Relaxed surfaces of CrVMg2N4 (P2/m)

Miller indices refer to the conventional cell with roughly a = 5.1 Å, b = 2.9 Å, c = 5.2 Å, beta = 109.0°. A slab's termination, or an adsorbate's site, needn't be the most stable one. Unless it was free, the lattice is the bulk crystal's, which may come from another functional.

A (111) slab (20 Cr, 40 Mg, 80 N and 20 V atoms), relaxed in r2SCAN with the first 32 atoms held:
160
Lattice="11.6735 0 0 0.0897 11.9748 0 0 0 23.0902" pbc="T T F"
Cr 0 0 11.545
V 2.918 0 11.545
Cr 5.837 0 11.545
V 8.755 0 11.545
Mg 0.022 2.994 11.545
Mg 2.941 2.994 11.545
Mg 5.859 2.994 11.545
Mg 8.778 2.994 11.545
N 1.513 4.575 11.474
N 4.378 4.586 11.504
N 7.349 4.575 11.474
N 10.215 4.586 11.504
Cr 0.045 5.987 11.545
V 2.963 5.987 11.545
Cr 5.882 5.987 11.545
V 8.8 5.987 11.545
Mg 0.067 8.981 11.545
Mg 2.986 8.981 11.545
Mg 5.904 8.981 11.545
Mg 8.822 8.981 11.545
N 1.557 10.562 11.474
N 4.423 10.573 11.504
N 7.394 10.562 11.474
N 10.26 10.573 11.504
N 1.504 1.401 11.587
N 4.369 1.413 11.616
N 7.34 1.401 11.587
N 10.206 1.413 11.616
N 1.548 7.389 11.587
N 4.414 7.4 11.616
N 7.385 7.389 11.587
N 10.251 7.4 11.616
Mg 2.953 0.186 7.248
N 1.501 1.856 7.223
Mg 8.835 6.173 7.248
N 7.382 7.844 7.223
Mg 0.016 0.098 7.277
Mg 5.876 0.106 7.285
Mg 8.778 0.155 7.257
N 4.452 1.717 7.311
N 10.306 1.734 7.278
N 7.257 1.796 7.251
N 4.419 4.46 7.293
N 10.331 4.501 7.317
Mg 0.085 6.093 7.285
Mg 2.986 6.143 7.257
Mg 5.898 6.085 7.277
N 4.514 7.722 7.278
N 10.333 7.705 7.311
N 1.465 7.783 7.251
N 10.3 10.448 7.293
N 4.54 10.488 7.317
V 5.763 2.96 7.545
Cr 8.782 3.153 7.458
N 1.505 4.553 7.475
N 7.354 4.571 7.452
V 11.645 8.948 7.545
Cr 2.99 9.141 7.458
N 7.386 10.54 7.475
N 1.563 10.558 7.452
V 11.573 3.063 7.554
Cr 2.905 3.166 7.555
V 5.781 9.05 7.554
Cr 8.787 9.153 7.555
Mg 1.463 1.577 9.447
Mg 7.324 1.604 9.449
N 2.919 3.144 9.392
N 5.835 3.097 9.364
N 11.668 3.112 9.375
N 8.754 3.162 9.394
Cr 4.422 4.564 9.446
V 7.428 4.707 9.367
Mg 1.532 7.591 9.449
Mg 7.345 7.565 9.447
N 2.962 9.149 9.394
N 5.876 9.1 9.375
N 8.8 9.131 9.392
N 11.717 9.084 9.364
Cr 10.303 10.551 9.446
V 1.636 10.694 9.367
N 2.909 0.015 9.452
N 8.736 0.004 9.467
Mg 4.384 1.517 9.484
Mg 10.219 1.514 9.478
Cr 10.228 4.55 9.453
V 1.515 4.753 9.453
N 5.928 5.949 9.465
N 0.095 5.961 9.486
N 2.944 5.992 9.467
N 8.791 6.002 9.452
Mg 4.427 7.501 9.478
Mg 10.265 7.505 9.484
Cr 4.436 10.537 9.453
V 7.397 10.74 9.453
N 0.136 11.937 9.465
N 5.976 11.948 9.486
N 5.787 0.026 13.604
N 11.627 0.038 13.625
V 4.366 1.235 13.638
Cr 1.46 1.424 13.644
Cr 7.327 1.438 13.637
Mg 4.418 4.41 13.643
Mg 10.231 4.383 13.641
Mg 1.498 4.47 13.606
Mg 7.336 4.474 13.612
N 2.972 5.973 13.638
N 5.835 6.026 13.625
N 8.819 5.983 13.623
N 11.668 6.014 13.604
V 10.248 7.222 13.638
Cr 1.535 7.425 13.637
Cr 7.341 7.411 13.644
Mg 4.439 10.371 13.641
Mg 10.3 10.398 13.643
Mg 1.544 10.461 13.612
Mg 7.379 10.457 13.606
N 3.027 11.97 13.623
N 8.854 11.96 13.638
V 10.127 1.281 13.723
N 2.963 2.843 13.698
N 8.801 2.826 13.696
N 0.047 2.891 13.726
N 5.887 2.875 13.715
V 4.335 7.268 13.723
N 3.009 8.813 13.696
N 8.844 8.831 13.698
N 0.095 8.863 13.715
N 5.928 8.878 13.726
Cr 2.976 2.822 15.535
V 5.982 2.925 15.536
V 0.118 3.027 15.545
Cr 8.858 8.809 15.535
V 0.19 8.912 15.536
V 6 9.015 15.545
N 4.377 1.434 15.615
N 10.201 1.417 15.638
Cr 8.774 2.834 15.632
N 4.409 7.404 15.638
N 10.258 7.422 15.615
Cr 2.982 8.821 15.632
N 1.463 1.527 15.798
N 7.224 1.487 15.773
N 10.298 4.192 15.84
N 1.43 4.27 15.78
N 7.249 4.253 15.812
Mg 2.929 5.802 15.842
Mg 8.777 5.832 15.833
Mg 5.865 5.889 15.813
Mg 11.679 5.882 15.805
N 1.432 7.474 15.773
N 7.344 7.515 15.798
N 1.457 10.241 15.812
N 4.506 10.179 15.84
N 7.312 10.257 15.78
Mg 2.985 11.82 15.833
Mg 8.81 11.789 15.842
Mg 5.887 11.869 15.805
Mg 11.747 11.877 15.813
N 4.381 4.131 15.867
N 10.262 10.118 15.867

A (10-1) slab (12 Cr, 24 Mg, 48 N and 12 V atoms, net moment 0.7 μB), relaxed in r2SCAN with the first 32 atoms held:
96
Lattice="5.863 0 0 0 12.0113 0 0 0 25.099" pbc="T T F"
N 0 5.976 11.443
N 2.931 5.976 11.443
N 0 11.982 11.443
N 2.931 11.982 11.443
Mg 1.466 1.576 11.486
Mg 4.397 1.576 11.486
N 0 3.18 11.529
N 2.931 3.18 11.529
V 1.466 4.578 11.486
V 4.397 4.578 11.486
Mg 1.466 7.581 11.486
Mg 4.397 7.581 11.486
N 0 9.186 11.529
N 2.931 9.186 11.529
V 1.466 10.584 11.486
V 4.397 10.584 11.486
N 1.466 4.59 13.478
N 4.397 4.59 13.478
N 1.466 10.596 13.478
N 4.397 10.596 13.478
Mg 0 0.149 13.567
Mg 2.931 0.149 13.567
Cr 0 3.151 13.567
Cr 2.931 3.151 13.567
Mg 0 6.154 13.567
Mg 2.931 6.154 13.567
Cr 0 9.157 13.567
Cr 2.931 9.157 13.567
N 1.466 1.713 13.656
N 4.397 1.713 13.656
N 1.466 7.718 13.656
N 4.397 7.718 13.656
N 0 2.788 7.219
N 2.931 2.789 7.221
Mg 1.466 4.457 7.236
Mg 4.397 4.457 7.236
N 0 8.794 7.219
N 2.931 8.795 7.221
Mg 1.466 10.463 7.236
Mg 4.397 10.463 7.236
N 0 0.086 7.285
N 2.931 0.088 7.282
N 0 6.092 7.285
N 2.931 6.093 7.282
V 1.466 1.465 7.515
V 4.397 1.465 7.515
V 1.466 7.47 7.515
V 4.397 7.47 7.515
N 1.465 1.465 9.306
N 4.398 1.465 9.306
N 1.465 7.47 9.306
N 4.398 7.47 9.306
Mg 0 3.073 9.401
Mg 2.931 3.075 9.401
N 1.465 4.586 9.428
N 4.398 4.586 9.428
Cr 0 5.96 9.402
Cr 2.931 5.962 9.4
Mg 0 9.079 9.401
Mg 2.931 9.08 9.401
N 1.465 10.591 9.428
N 4.398 10.591 9.428
Cr 0 11.965 9.402
Cr 2.931 11.968 9.4
N 0 3.124 15.623
N 2.931 3.125 15.624
Mg 1.466 4.707 15.645
Mg 4.397 4.707 15.645
N 0 9.13 15.623
N 2.931 9.131 15.624
Mg 1.466 10.713 15.645
Mg 4.397 10.713 15.645
N 0 0.309 15.699
N 2.931 0.31 15.7
V 1.467 1.78 15.723
V 4.396 1.78 15.723
N 0 6.314 15.699
N 2.931 6.315 15.7
V 1.467 7.786 15.723
V 4.396 7.786 15.723
Cr 0 0.233 17.575
Cr 2.931 0.232 17.578
N 1.465 1.71 17.626
N 4.398 1.71 17.626
Cr 0 6.238 17.575
Cr 2.931 6.238 17.578
N 1.465 7.716 17.626
N 4.398 7.716 17.626
Mg 0 3.342 17.821
Mg 2.931 3.342 17.821
N 1.466 4.913 17.813
N 4.397 4.913 17.813
Mg 0 9.348 17.821
Mg 2.931 9.347 17.821
N 1.466 10.919 17.813
N 4.397 10.919 17.813
